Relaxed structures: FrScSe2

In FrScSe2, one Fr atom in 8 was replaced by Rb, Cs or Ra. All runs used one cell of 32 atoms, in which the atoms and the lattice relaxed.

FrScSe2 (P63/mmc), relaxed in PBEsol:
{"group": "P6_3/mmc", "cell": {"a": 4.008, "c": 16.54}, "sites": [["Fr", "2d", "1/3", "2/3", 0.75], ["Sc", "2a", 0, 0, 0], ["Se", "4f", "1/3", "2/3", 0.0877]]}

FrScSe2 (P63/mmc), relaxed in r2SCAN+rVV10:
{"group": "P6_3/mmc", "cell": {"a": 4.034, "c": 16.73}, "sites": [["Fr", "2c", "1/3", "2/3", 0.25], ["Sc", "2a", 0, 0, 0], ["Se", "4f", "1/3", "2/3", 0.5872]]}

Rb substituting for Fr in FrScSe2 (P63/mmc), 1 in 8, relaxed in r2SCAN:
{"group": "P-6m2", "cell": {"a": 8.118, "c": 16.714}, "sites": [["Fr", "1f", "2/3", "1/3", 0.5], ["Fr", "3j", 0.5007, 0.0013, 0], ["Fr", "3k", 0.1669, 0.3338, 0.5], ["Rb", "1a", 0, 0, 0], ["Sc", "2h", "1/3", "2/3", 0.2473], ["Sc", "6n", 0.3326, 0.1663, 0.2486], ["Se", "2g", 0, 0, 0.3362], ["Se", "2i", "2/3", "1/3", 0.1631], ["Se", "6n", 0.0016, 0.5008, 0.3351], ["Se", "6n", 0.1648, 0.3295, 0.1604]]}

Rb substituting for Fr in FrScSe2 (P63/mmc), 1 in 8, relaxed in PBEsol:
{"group": "P-6m2", "cell": {"a": 8.006, "c": 16.445}, "sites": [["Fr", "1f", "2/3", "1/3", 0.5], ["Fr", "3j", 0.5006, 0.0012, 0], ["Fr", "3k", 0.1669, 0.3338, 0.5], ["Rb", "1a", 0, 0, 0], ["Sc", "2h", "1/3", "2/3", 0.2474], ["Sc", "6n", 0.3327, 0.1663, 0.2487], ["Se", "2g", 0, 0, 0.3375], ["Se", "2i", "2/3", "1/3", 0.162], ["Se", "6n", 0.0015, 0.5008, 0.3364], ["Se", "6n", 0.1648, 0.3297, 0.1594]]}

Rb substituting for Fr in FrScSe2 (P63/mmc), 1 in 8, relaxed in r2SCAN+rVV10:
{"group": "P-6m2", "cell": {"a": 8.058, "c": 16.625}, "sites": [["Fr", "1f", "2/3", "1/3", 0.5], ["Fr", "3j", 0.5008, 0.0017, 0], ["Fr", "3k", 0.167, 0.334, 0.5], ["Rb", "1a", 0, 0, 0], ["Sc", "2h", "1/3", "2/3", 0.2472], ["Sc", "6n", 0.3326, 0.1663, 0.2486], ["Se", "2g", 0, 0, 0.337], ["Se", "2i", "2/3", "1/3", 0.1625], ["Se", "6n", 0.0017, 0.5008, 0.3358], ["Se", "6n", 0.1647, 0.3294, 0.1596]]}

Cs substituting for Fr in FrScSe2 (P63/mmc), 1 in 8, relaxed in r2SCAN:
{"group": "P-6m2", "cell": {"a": 8.123, "c": 16.787}, "sites": [["Cs", "1a", 0, 0, 0], ["Fr", "1f", "2/3", "1/3", 0.5], ["Fr", "3j", 0.5002, 0.0004, 0], ["Fr", "3k", 0.1667, 0.3335, 0.5], ["Sc", "2h", "1/3", "2/3", 0.2492], ["Sc", "6n", 0.3331, 0.1666, 0.2495], ["Se", "2g", 0, 0, 0.3363], ["Se", "2i", "2/3", "1/3", 0.1633], ["Se", "6n", 0.0003, 0.5002, 0.3361], ["Se", "6n", 0.1661, 0.3321, 0.1625]]}

Cs substituting for Fr in FrScSe2 (P63/mmc), 1 in 8, relaxed in PBEsol:
{"group": "P-6m2", "cell": {"a": 8.012, "c": 16.503}, "sites": [["Cs", "1a", 0, 0, 0], ["Fr", "1f", "2/3", "1/3", 0.5], ["Fr", "3j", 0.5002, 0.0003, 0], ["Fr", "3k", 0.1667, 0.3335, 0.5], ["Sc", "2h", "1/3", "2/3", 0.249], ["Sc", "6n", 0.333, 0.1665, 0.2495], ["Se", "2g", 0, 0, 0.3376], ["Se", "2i", "2/3", "1/3", 0.1622], ["Se", "6n", 0.0007, 0.5003, 0.3372], ["Se", "6n", 0.1661, 0.3322, 0.1613]]}

Cs substituting for Fr in FrScSe2 (P63/mmc), 1 in 8, relaxed in r2SCAN+rVV10:
{"group": "P-6m2", "cell": {"a": 8.063, "c": 16.695}, "sites": [["Cs", "1a", 0, 0, 0], ["Fr", "1f", "2/3", "1/3", 0.5], ["Fr", "3j", 0.5003, 0.0005, 0], ["Fr", "3k", 0.1668, 0.3335, 0.5], ["Sc", "2h", "1/3", "2/3", 0.2491], ["Sc", "6n", 0.333, 0.1665, 0.2495], ["Se", "2g", 0, 0, 0.3371], ["Se", "2i", "2/3", "1/3", 0.1626], ["Se", "6n", 0.0006, 0.5003, 0.3367], ["Se", "6n", 0.1661, 0.3321, 0.1617]]}

Ra substituting for Fr in FrScSe2 (P63/mmc), 1 in 8, spin-polarized, relaxed in r2SCAN:
{"group": "P-6m2", "cell": {"a": 8.147, "c": 16.531}, "sites": [["Fr", "1f", "2/3", "1/3", 0.5], ["Fr", "3j", 0.5022, 0.0045, 0], ["Fr", "3k", 0.167, 0.3341, 0.5], ["Ra", "1a", 0, 0, 0], ["Sc", "2h", "1/3", "2/3", 0.245], ["Sc", "6n", 0.3333, 0.1667, 0.2475], ["Se", "2g", 0, 0, 0.3348], ["Se", "2i", "2/3", "1/3", 0.1618], ["Se", "6n", 0.0037, 0.5019, 0.3331], ["Se", "6n", 0.1628, 0.3255, 0.1557]]}

Ra substituting for Fr in FrScSe2 (P63/mmc), 1 in 8, spin-polarized, relaxed in PBEsol:
{"group": "P-6m2", "cell": {"a": 8.027, "c": 16.272}, "sites": [["Fr", "1f", "2/3", "1/3", 0.5], ["Fr", "3j", 0.5021, 0.0043, 0], ["Fr", "3k", 0.167, 0.334, 0.5], ["Ra", "1a", 0, 0, 0], ["Sc", "2h", "1/3", "2/3", 0.245], ["Sc", "6n", 0.3334, 0.1667, 0.2478], ["Se", "2g", 0, 0, 0.3361], ["Se", "2i", "2/3", "1/3", 0.1608], ["Se", "6n", 0.0038, 0.5019, 0.3345], ["Se", "6n", 0.1628, 0.3256, 0.155]]}

Ra substituting for Fr in FrScSe2 (P63/mmc), 1 in 8, spin-polarized, relaxed in r2SCAN+rVV10:
{"group": "P-6m2", "cell": {"a": 8.086, "c": 16.453}, "sites": [["Fr", "1f", "2/3", "1/3", 0.5], ["Fr", "3j", 0.5021, 0.0043, 0], ["Fr", "3k", 0.167, 0.3341, 0.5], ["Ra", "1a", 0, 0, 0], ["Sc", "2h", "1/3", "2/3", 0.2451], ["Sc", "6n", 0.3334, 0.1667, 0.2477], ["Se", "2g", 0, 0, 0.3356], ["Se", "2i", "2/3", "1/3", 0.1612], ["Se", "6n", 0.0036, 0.5018, 0.334], ["Se", "6n", 0.1629, 0.3258, 0.1554]]}
